Relaxed structures: Pnma Ca2GeO4(100) on P-421m BaS3(101)

3 cells of Ca2GeO4(100) on 2 of BaS3(101), with [010] along [010]; the film is strained by +2.2% and +1.5% in the plane and −1.8% along its normal. The learned potential PET-MAD placed the film on the substrate, for up to three pairs of terminations. DFT then relaxed up to 6 Å on each side of the interface, with the rest of the substrate held and the rest of the film rigid, and the same atoms of each slab alone.

The interface (24 Ba, 48 Ca, 24 Ge, 96 O and 72 S atoms), relaxed in r2SCAN+rVV10:
264
Lattice="6.8689 0 0 0 16.0647 0 0 0 57.6" pbc="T T F"
S 4.629 2.552 7.215
S 4.629 10.585 7.215
Ba 3.442 7.825 8.049
Ba 3.442 15.857 8.049
S 2.286 4.747 8.482
S 0.056 7.42 8.515
S 2.286 12.78 8.482
S 0.056 15.452 8.515
S 5.658 5.816 8.793
S 5.658 13.848 8.793
S 3.501 3.094 8.861
S 3.501 11.126 8.861
Ba 6.809 2.901 9.542
Ba 6.809 10.933 9.542
S 1.192 7.954 10.176
S 1.192 15.986 10.176
S 4.672 0.553 10.868
S 4.672 8.586 10.868
Ba 3.422 5.653 11.394
Ba 3.422 13.685 11.394
S 2.189 2.691 12.102
S 6.86 5.264 12.128
S 2.189 10.723 12.102
S 6.86 13.296 12.128
S 3.411 1.046 12.444
S 3.411 9.079 12.444
S 5.638 3.614 12.453
S 5.638 11.647 12.453
Ba 0 0.601 13.172
Ba 0 8.634 13.172
S 1.231 5.72 13.729
S 1.231 13.752 13.729
S 4.665 6.453 14.396
S 4.665 14.485 14.396
Ba 3.434 3.538 14.953
Ba 3.434 11.571 14.953
S 2.204 0.525 15.672
S 0 3.091 15.691
S 2.204 8.558 15.672
S 0 11.123 15.691
S 5.638 1.456 16.013
S 3.434 6.923 15.994
S 5.638 9.488 16.013
S 3.434 14.955 15.994
Ba 0 6.475 16.733
Ba 0 14.508 16.733
S 1.231 3.561 17.289
S 1.231 11.593 17.289
S 4.665 4.294 17.957
S 4.665 12.326 17.957
Ba 3.434 1.38 18.513
Ba 3.434 9.412 18.513
S 2.204 6.399 19.233
S 2.204 14.431 19.233
S 0 0.932 19.252
S 0 8.964 19.252
S 3.434 4.765 19.555
S 5.638 7.33 19.574
S 3.434 12.797 19.555
S 5.638 15.362 19.574
Ba 0 4.317 20.294
Ba 0 12.349 20.294
S 1.231 1.403 20.85
S 1.231 9.435 20.85
S 4.665 2.136 21.518
S 4.665 10.168 21.518
Ba 3.434 7.254 22.074
Ba 3.434 15.286 22.074
S 6.829 6.817 22.688
S 2.12 4.168 22.75
S 2.215 12.303 22.843
S 0.056 14.893 22.881
S 3.405 2.575 23.101
S 5.646 5.146 23.088
S 3.445 10.647 23.13
S 5.651 13.276 23.232
Ba 6.865 10.268 23.918
Ba 6.813 2.105 24.009
S 1.194 7.354 24.265
S 1.284 15.347 24.483
S 4.712 8.033 24.877
Ba 3.307 5.124 25.392
Ba 3.425 12.966 25.741
S 4.683 16.026 25.657
S 0.121 5.104 26.166
S 3.349 8.176 26.408
S 2.147 9.854 26.392
S 5.643 3.611 26.643
S 2.136 2.185 26.751
S 5.802 11.168 26.899
S 0.39 12.65 26.99
S 3.28 0.48 27.084
Ba 6.35 8.06 27.563
S 1.337 5.656 27.773
Ba 6.224 1.155 28.407
S 1.785 12.355 28.522
Ca 2.748 9.715 29.22
Ca 2.579 3.804 29.388
O 0.343 14.966 29.379
Ca 2.53 14.954 29.429
O 4.744 8.655 29.703
O 0.723 8.738 29.792
O 0.574 2.999 29.936
O 4.622 3.043 29.868
O 4.49 14.109 29.961
Ge 6.024 3.862 30.591
Ge 6.116 9.32 30.622
Ge 5.966 14.815 30.585
O 6.05 5.597 30.653
O 2.642 5.403 31.015
O 6.072 11.005 30.962
O 5.867 0.435 31.072
O 2.762 10.851 31.102
O 2.539 0.243 31.192
Ca 0.918 6.941 31.47
Ca 4.384 6.941 31.518
Ca 0.96 12.243 31.571
Ca 4.425 12.399 31.62
Ca 4.269 1.716 31.833
Ca 0.771 1.641 31.882
O 6.268 13.833 32.033
O 6.093 8.368 32.123
O 5.989 3.188 32.242
O 2.677 8.283 32.546
O 2.617 13.67 32.567
O 2.538 2.993 32.682
Ge 2.602 4.741 32.687
Ge 2.709 10.031 32.697
Ge 2.592 15.413 32.751
O 1.205 5.546 33.404
O 4.006 5.51 33.433
O 1.28 10.797 33.423
O 4.062 10.827 33.508
O 1.214 0.084 33.582
O 3.985 0.084 33.551
Ca 6.09 9.725 34.011
Ca 6.054 15.07 34.03
Ca 6.049 4.463 34.073
Ca 2.614 1.718 34.718
Ca 2.614 7.073 34.718
Ca 2.614 12.428 34.718
O 0.582 2.803 35.324
O 4.65 2.825 35.328
O 0.582 8.158 35.324
O 4.65 8.18 35.328
O 0.582 13.513 35.324
O 4.65 13.535 35.328
Ge 6.05 2.042 36.097
Ge 6.05 7.397 36.097
Ge 6.05 12.752 36.097
O 6.067 0.288 36.167
O 6.067 5.643 36.167
O 6.067 10.998 36.167
O 2.622 0.5 36.641
O 2.622 5.855 36.641
O 2.622 11.209 36.641
Ca 0.899 4.34 37.173
Ca 4.334 4.342 37.174
Ca 0.899 9.695 37.173
Ca 4.334 9.697 37.174
Ca 0.899 15.05 37.173
Ca 4.334 15.052 37.174
O 6.043 2.827 37.703
O 6.043 8.182 37.703
O 6.043 13.537 37.703
Ge 2.617 1.285 38.248
O 2.599 3.039 38.179
Ge 2.617 6.64 38.248
O 2.599 8.393 38.179
Ge 2.617 11.995 38.248
O 2.599 13.748 38.179
O 1.216 0.523 39.023
O 4.019 0.502 39.014
O 1.216 5.878 39.023
O 4.019 5.857 39.014
O 1.216 11.233 39.023
O 4.019 11.212 39.014
Ca 6.055 1.612 39.627
Ca 6.055 6.966 39.627
Ca 6.055 12.321 39.627
Ca 2.62 4.289 40.294
Ca 2.62 9.643 40.294
Ca 2.62 14.998 40.294
O 0.584 3.182 40.903
O 4.652 3.201 40.896
O 0.584 8.536 40.903
O 4.652 8.556 40.896
O 0.584 13.891 40.903
O 4.652 13.911 40.896
O 6.033 0.362 41.74
Ge 6.052 3.964 41.671
O 6.033 5.717 41.74
Ge 6.052 9.319 41.671
O 6.033 11.072 41.74
Ge 6.052 14.673 41.671
O 2.61 0.151 42.217
O 2.61 5.505 42.217
O 2.61 10.86 42.217
Ca 0.901 1.667 42.746
Ca 4.335 1.665 42.747
Ca 0.901 7.021 42.746
Ca 4.335 7.02 42.747
Ca 0.901 12.376 42.746
Ca 4.335 12.374 42.747
O 6.058 3.179 43.277
O 6.058 8.534 43.277
O 6.058 13.889 43.277
O 2.634 2.967 43.752
Ge 2.613 4.72 43.823
O 2.634 8.322 43.752
Ge 2.613 10.075 43.823
O 2.634 13.677 43.752
Ge 2.613 15.43 43.823
O 1.214 0.15 44.591
O 4.015 0.127 44.596
O 1.214 5.505 44.591
O 4.015 5.482 44.596
O 4.015 10.837 44.596
O 1.214 10.86 44.591
Ca 6.046 4.396 45.201
Ca 6.046 9.751 45.201
Ca 6.046 15.105 45.201
Ca 2.621 1.7 45.884
Ca 2.621 7.054 45.884
Ca 2.621 12.409 45.884
O 0.581 2.791 46.422
O 4.663 2.789 46.422
O 0.581 8.146 46.422
O 4.663 8.144 46.422
O 0.581 13.501 46.422
O 4.663 13.499 46.422
Ge 6.057 2.022 47.176
Ge 6.057 7.377 47.176
Ge 6.057 12.732 47.176
O 6.054 0.281 47.346
O 6.054 5.636 47.346
O 6.054 10.991 47.346
O 2.62 0.37 47.733
O 2.62 5.725 47.733
O 2.62 11.08 47.733
Ca 0.957 4.27 48.279
Ca 4.286 4.271 48.282
Ca 0.957 9.624 48.279
Ca 4.286 9.626 48.282
Ca 0.957 14.979 48.279
Ca 4.286 14.981 48.282
O 6.056 2.842 48.798
O 6.056 8.197 48.798
O 6.056 13.552 48.798
O 2.623 2.905 49.067
O 2.623 8.26 49.067
O 2.623 13.615 49.067
Ge 2.62 1.191 49.331
Ge 2.62 6.546 49.331
Ge 2.62 11.901 49.331
O 1.145 0.539 50.048
O 4.098 0.539 50.048
O 1.145 5.894 50.048
O 4.098 5.894 50.048
O 1.145 11.249 50.048
O 4.098 11.249 50.048
Ca 6.056 1.388 50.381
Ca 6.056 6.743 50.381
Ca 6.056 12.098 50.381

The strained slab of Pnma Ca2GeO4(100) alone (48 Ca, 24 Ge and 96 O atoms), relaxed in r2SCAN+rVV10:
168
Lattice="6.8689 0 0 0 16.0647 0 0 0 34.56" pbc="T T F"
Ca 2.615 4.065 6.873
Ca 2.615 9.42 6.872
Ca 2.615 14.775 6.873
O 0.654 3.221 7.187
O 4.576 3.221 7.187
O 0.654 8.576 7.186
O 4.576 8.576 7.186
O 0.654 13.931 7.187
O 4.576 13.932 7.187
Ge 6.05 3.875 7.912
Ge 6.05 9.23 7.912
Ge 6.05 14.585 7.913
O 6.05 0.236 8.17
O 6.05 5.591 8.168
O 6.05 10.946 8.169
O 2.616 0.175 8.437
O 2.616 5.529 8.436
O 2.616 10.884 8.436
Ca 0.844 1.597 8.958
Ca 4.387 1.597 8.959
Ca 0.844 6.951 8.957
Ca 4.387 6.952 8.958
Ca 0.844 12.306 8.958
Ca 4.386 12.306 8.958
O 6.05 3.052 9.508
O 6.05 8.406 9.507
O 6.05 13.761 9.508
O 2.615 2.964 9.879
O 2.615 8.318 9.878
O 2.615 13.673 9.879
Ge 2.616 4.705 10.056
Ge 2.616 10.06 10.056
Ge 2.616 15.415 10.056
O 1.222 0.115 10.814
O 4.008 0.117 10.815
O 1.222 5.47 10.814
O 4.008 5.473 10.814
O 1.222 10.824 10.814
O 4.008 10.827 10.814
Ca 6.049 4.381 11.358
Ca 6.049 9.736 11.357
Ca 6.049 15.091 11.358
Ca 2.609 1.722 12.037
Ca 2.609 7.077 12.037
Ca 2.609 12.432 12.037
O 0.576 2.808 12.643
O 4.644 2.83 12.647
O 0.576 8.163 12.643
O 4.644 8.184 12.647
O 0.576 13.518 12.643
O 4.644 13.539 12.647
Ge 6.044 2.047 13.416
Ge 6.044 7.402 13.416
Ge 6.044 12.756 13.416
O 6.061 0.293 13.486
O 6.061 5.648 13.486
O 6.061 11.003 13.486
O 2.616 0.504 13.96
O 2.616 5.859 13.96
O 2.616 11.214 13.96
Ca 0.893 4.344 14.492
Ca 4.328 4.347 14.493
Ca 0.893 9.699 14.492
Ca 4.328 9.702 14.493
Ca 0.893 15.054 14.492
Ca 4.328 15.056 14.493
O 6.038 2.832 15.022
O 6.038 8.187 15.022
O 6.038 13.542 15.022
O 2.593 3.043 15.498
O 2.593 8.398 15.498
O 2.593 13.753 15.498
Ge 2.611 1.29 15.567
Ge 2.611 6.645 15.567
Ge 2.611 12 15.567
O 1.211 0.528 16.342
O 4.013 0.507 16.333
O 1.211 5.883 16.342
O 4.013 5.862 16.333
O 1.211 11.238 16.342
O 4.013 11.217 16.333
Ca 6.049 1.616 16.946
Ca 6.049 6.971 16.946
Ca 6.049 12.326 16.946
Ca 2.614 4.293 17.613
Ca 2.614 9.648 17.613
Ca 2.614 15.003 17.613
O 0.579 3.186 18.222
O 4.646 3.206 18.215
O 0.579 8.541 18.222
O 4.646 8.56 18.215
O 0.579 13.896 18.222
O 4.646 13.915 18.215
Ge 6.046 3.968 18.99
Ge 6.046 9.323 18.99
Ge 6.046 14.678 18.99
O 6.027 0.367 19.059
O 6.027 5.722 19.059
O 6.027 11.077 19.059
O 2.604 0.155 19.536
O 2.604 5.51 19.536
O 2.604 10.865 19.536
Ca 0.895 1.671 20.065
Ca 4.329 1.669 20.067
Ca 0.895 7.026 20.065
Ca 4.329 7.024 20.067
Ca 0.895 12.381 20.065
Ca 4.329 12.379 20.067
O 6.052 3.183 20.596
O 6.052 8.538 20.596
O 6.052 13.893 20.596
O 2.629 2.972 21.071
Ge 2.607 4.725 21.142
O 2.629 8.326 21.071
Ge 2.607 10.08 21.142
O 2.629 13.681 21.071
Ge 2.607 15.435 21.142
O 4.009 0.132 21.915
O 1.208 0.154 21.91
O 1.208 5.509 21.91
O 4.009 5.486 21.915
O 4.009 10.841 21.915
O 1.208 10.864 21.91
Ca 6.041 4.4 22.52
Ca 6.041 9.755 22.52
Ca 6.041 15.11 22.52
Ca 2.615 1.704 23.203
Ca 2.615 7.059 23.203
Ca 2.615 12.414 23.203
O 0.575 2.796 23.742
O 4.657 2.794 23.741
O 4.657 8.149 23.741
O 0.575 8.151 23.742
O 0.575 13.506 23.742
O 4.657 13.504 23.741
Ge 6.051 2.026 24.495
Ge 6.051 7.381 24.495
Ge 6.051 12.736 24.495
O 6.048 0.285 24.665
O 6.048 5.64 24.665
O 6.048 10.995 24.665
O 2.614 0.374 25.052
O 2.614 5.729 25.052
O 2.614 11.084 25.052
Ca 0.951 4.274 25.599
Ca 4.281 4.276 25.601
Ca 0.951 9.629 25.599
Ca 4.281 9.631 25.601
Ca 0.951 14.984 25.599
Ca 4.281 14.986 25.601
O 6.05 2.846 26.117
O 6.05 8.201 26.117
O 6.05 13.556 26.117
O 2.618 2.91 26.386
O 2.618 8.265 26.386
O 2.618 13.62 26.386
Ge 2.615 1.196 26.651
Ge 2.615 6.551 26.651
Ge 2.615 11.906 26.651
O 1.139 0.543 27.367
O 4.092 0.544 27.367
O 1.139 5.898 27.367
O 4.092 5.899 27.367
O 1.139 11.253 27.367
O 4.092 11.254 27.367
Ca 6.05 1.393 27.7
Ca 6.05 6.748 27.7
Ca 6.05 12.102 27.7
